Relaxed structures from a DFT study of CNH adsorbed on Si-terminated Mo5Si3(110)

They can include metastable forms and reference structures, such as a clean host or a free molecule. Learned potentials proposed many of the starting structures, and made any amorphous part.

A slab (CHMo30NSi24), relaxed in rev-vdW-DF2 with the first 21 atoms held:
57
Lattice="10.0396 0 0 -0.743 10.012 0 0 0 22.5" pbc="T T F"
Si 9.141 0.834 6
Si 7.344 2.503 6
Si 5.547 4.172 6
Si 3.75 5.84 6
Si 1.953 7.509 6
Si 0.156 9.178 6
Mo 6.842 0.161 7.01
Mo 1.4 1.508 7.01
Mo 3.248 3.498 7.01
Mo 7.846 4.845 7.01
Mo -0.346 6.835 7.01
Mo 4.251 8.183 7.01
Si 4.121 0.834 7.129
Si 0.527 4.172 7.129
Si 6.973 7.509 7.129
Mo 8.93 2.409 8.058
Mo 5.758 2.597 8.058
Mo 5.335 5.746 8.058
Mo 2.164 5.935 8.058
Mo 1.741 9.083 8.058
Mo 8.61 9.272 8.058
Si 0.77 0.83 9.377
Si 7.46 0.828 9.39
Mo 3.24 1.66 9.408
Mo 1.415 3.356 9.427
Si 3.885 4.167 9.38
Si 7.216 4.17 9.376
Mo -0.352 4.995 9.427
Mo 7.863 6.691 9.403
Si 0.273 7.518 9.378
Si 3.635 7.519 9.376
Mo 5.01 0.015 9.466
Mo 6.091 8.336 9.476
Mo 8.946 2.428 10.704
Mo 5.337 5.764 10.735
Mo 2.171 5.94 10.708
Mo 1.752 9.084 10.732
Mo 5.783 2.554 10.768
Mo 8.562 9.294 10.777
Mo 1.428 1.531 11.712
Mo 3.255 3.502 11.729
Mo 7.865 4.864 11.712
Mo -0.338 6.839 11.726
Si 4.051 0.884 11.783
Si 0.539 4.184 11.841
Si 7.052 7.423 11.777
Mo 6.931 0.247 11.918
Mo 4.226 8.182 11.892
Si 5.554 4.18 12.746
Si 0.165 9.187 12.746
Si 9.245 0.931 12.812
Si 7.426 2.598 12.822
Si 3.739 5.808 12.779
Si 1.914 7.489 12.781
C 5.062 9.049 13.422
N 5.863 9.746 14.102
H 6.367 0.36 14.875

A slab (CHMo30NSi24), relaxed in rev-vdW-DF2 with the first 21 atoms held:
57
Lattice="10.0396 0 0 -0.743 10.012 0 0 0 22.5" pbc="T T F"
Si 9.141 0.834 6
Si 7.344 2.503 6
Si 5.547 4.172 6
Si 3.75 5.84 6
Si 1.953 7.509 6
Si 0.156 9.178 6
Mo 6.842 0.161 7.01
Mo 1.4 1.508 7.01
Mo 3.248 3.498 7.01
Mo 7.846 4.845 7.01
Mo -0.346 6.835 7.01
Mo 4.251 8.183 7.01
Si 4.121 0.834 7.129
Si 0.527 4.172 7.129
Si 6.973 7.509 7.129
Mo 8.93 2.409 8.058
Mo 5.758 2.597 8.058
Mo 5.335 5.746 8.058
Mo 2.164 5.935 8.058
Mo 1.741 9.083 8.058
Mo 8.61 9.272 8.058
Mo 5.007 0.014 9.447
Si 0.772 0.834 9.378
Si 7.459 0.824 9.389
Mo 3.237 1.656 9.411
Mo 1.404 3.349 9.43
Si 3.872 4.17 9.38
Si 7.22 4.168 9.379
Mo -0.358 4.986 9.43
Mo 7.857 6.688 9.411
Si 0.278 7.507 9.38
Si 3.63 7.513 9.4
Mo 6.089 8.332 9.447
Mo 8.925 2.404 10.721
Mo 5.76 2.568 10.733
Mo 5.35 5.761 10.733
Mo 2.147 5.916 10.722
Mo 1.755 9.099 10.733
Mo 8.58 9.271 10.733
Mo 1.402 1.511 11.734
Mo 3.243 3.494 11.733
Mo 7.849 4.847 11.734
Mo -0.35 6.83 11.734
Si 4.067 0.89 11.793
Si 0.522 4.166 11.843
Si 7.031 7.46 11.793
Mo 4.22 8.149 11.795
Mo 6.828 0.146 11.922
Si 5.541 4.157 12.749
Si 0.141 9.17 12.749
Si 9.168 0.84 12.773
Si 7.347 2.53 12.773
Si 3.743 5.822 12.763
Si 1.935 7.501 12.763
C 5.356 9.38 13.635
N 5.14 9.152 14.813
H 4.512 8.483 15.254

A slab (CHMo30NSi24), relaxed in rev-vdW-DF2 with the first 21 atoms held:
57
Lattice="10.0396 0 0 -0.743 10.012 0 0 0 22.5" pbc="T T F"
Si 9.141 0.834 6
Si 7.344 2.503 6
Si 5.547 4.172 6
Si 3.75 5.84 6
Si 1.953 7.509 6
Si 0.156 9.178 6
Mo 6.842 0.161 7.01
Mo 1.4 1.508 7.01
Mo 3.248 3.498 7.01
Mo 7.846 4.845 7.01
Mo -0.346 6.835 7.01
Mo 4.251 8.183 7.01
Si 4.121 0.834 7.129
Si 0.527 4.172 7.129
Si 6.973 7.509 7.129
Mo 8.93 2.409 8.058
Mo 5.758 2.597 8.058
Mo 5.335 5.746 8.058
Mo 2.164 5.935 8.058
Mo 1.741 9.083 8.058
Mo 8.61 9.272 8.058
Mo 4.998 0.012 9.431
Si 0.774 0.831 9.378
Si 7.466 0.833 9.38
Mo 3.236 1.648 9.431
Mo 1.412 3.351 9.412
Si 3.873 4.17 9.38
Si 7.224 4.176 9.399
Mo -0.356 4.994 9.447
Mo 7.858 6.689 9.447
Si 0.27 7.499 9.388
Si 3.623 7.509 9.378
Mo 6.088 8.331 9.411
Mo 8.944 2.423 10.732
Mo 5.74 2.578 10.722
Mo 5.348 5.761 10.733
Mo 2.134 5.934 10.733
Mo 1.736 9.078 10.721
Mo 8.611 9.242 10.733
Mo 6.837 0.158 11.733
Mo 1.402 1.509 11.734
Mo 3.245 3.492 11.733
Mo 4.252 8.185 11.734
Si 4.116 0.828 11.844
Si 0.586 4.122 11.793
Mo 7.812 4.81 11.792
Si 6.918 7.565 11.793
Mo -0.36 6.82 11.92
Si 9.134 0.819 12.75
Si 3.735 5.832 12.75
Si 7.337 2.485 12.764
Si 5.529 4.163 12.764
Si 1.979 7.514 12.774
Si 0.159 9.205 12.774
C 8.949 6.041 13.632
N 8.729 5.81 14.809
H 8.102 5.141 15.249

A slab (CHMo30NSi24), relaxed in rev-vdW-DF2 with the first 21 atoms held:
57
Lattice="10.0396 0 0 -0.743 10.012 0 0 0 22.5" pbc="T T F"
Si 9.141 0.834 6
Si 7.344 2.503 6
Si 5.547 4.172 6
Si 3.75 5.84 6
Si 1.953 7.509 6
Si 0.156 9.178 6
Mo 6.842 0.161 7.01
Mo 1.4 1.508 7.01
Mo 3.248 3.498 7.01
Mo 7.846 4.845 7.01
Mo -0.346 6.835 7.01
Mo 4.251 8.183 7.01
Si 4.121 0.834 7.129
Si 0.527 4.172 7.129
Si 6.973 7.509 7.129
Mo 8.93 2.409 8.058
Mo 5.758 2.597 8.058
Mo 5.335 5.746 8.058
Mo 2.164 5.935 8.058
Mo 1.741 9.083 8.058
Mo 8.61 9.272 8.058
Mo 5.005 0.013 9.411
Si 0.778 0.838 9.399
Si 7.466 0.833 9.379
Mo 3.237 1.656 9.448
Mo 1.412 3.351 9.448
Si 3.864 4.161 9.389
Si 7.218 4.17 9.378
Mo -0.358 4.993 9.411
Mo 7.849 6.686 9.43
Si 0.278 7.507 9.379
Si 3.625 7.506 9.378
Mo 6.087 8.323 9.43
Mo 8.944 2.421 10.736
Mo 5.729 2.598 10.732
Mo 5.331 5.741 10.722
Mo 2.166 5.906 10.732
Mo 1.753 9.098 10.735
Mo 8.589 9.251 10.717
Mo 6.836 0.153 11.732
Mo 7.848 4.847 11.734
Mo -0.353 6.829 11.732
Mo 4.253 8.186 11.734
Si 4.179 0.786 11.793
Mo 1.367 1.473 11.797
Si 0.473 4.227 11.791
Si 6.967 7.503 11.844
Mo 3.233 3.482 11.924
Si 7.329 2.492 12.749
Si 1.943 7.494 12.75
Si 9.122 0.818 12.762
Si 5.576 4.177 12.774
Si 3.753 5.871 12.774
Si 0.14 9.158 12.763
C 2.53 2.738 13.651
N 2.18 2.375 14.761
H 2.505 2.707 15.67
